Relaxed crystal structures

LaMg5Ni2 (Immm), relaxed in r2SCAN:
{"group": "Immm", "cell": {"a": 4.149, "b": 8.147, "c": 9.787}, "sites": [["La", "2a", 0, 0, 0], ["Mg", "2d", 0.5, 0, 0.5], ["Mg", "8l", 0, 0.1836, 0.3353], ["Ni", "4j", 0.5, 0, 0.2311]]}

Sm11Mg9Ni4 (Cmmm), relaxed in r2SCAN:
{"group": "Cmmm", "cell": {"a": 14.905, "b": 22.363, "c": 3.655}, "sites": [["Sm", "2a", 0, 0, 0], ["Sm", "4g", 0.3139, 0, 0], ["Sm", "4i", 0, 0.156, 0], ["Sm", "4i", 0, 0.3729, 0], ["Sm", "8p", 0.2478, 0.3334, 0], ["Mg", "2c", 0.5, 0, 0.5], ["Mg", "8q", 0.1042, 0.2601, 0.5], ["Mg", "8q", 0.1503, 0.0697, 0.5], ["Ni", "8q", 0.1485, 0.4001, 0.5]]}

Mg3NiGa3 (P-62m), relaxed in r2SCAN:
{"group": "P-62m", "cell": {"a": 5.814, "c": 4.31}, "sites": [["Ni", "1a", 0, 0, 0], ["Ga", "3f", 0.6002, 0, 0], ["Mg", "3g", 0.2981, 0, 0.5]]}
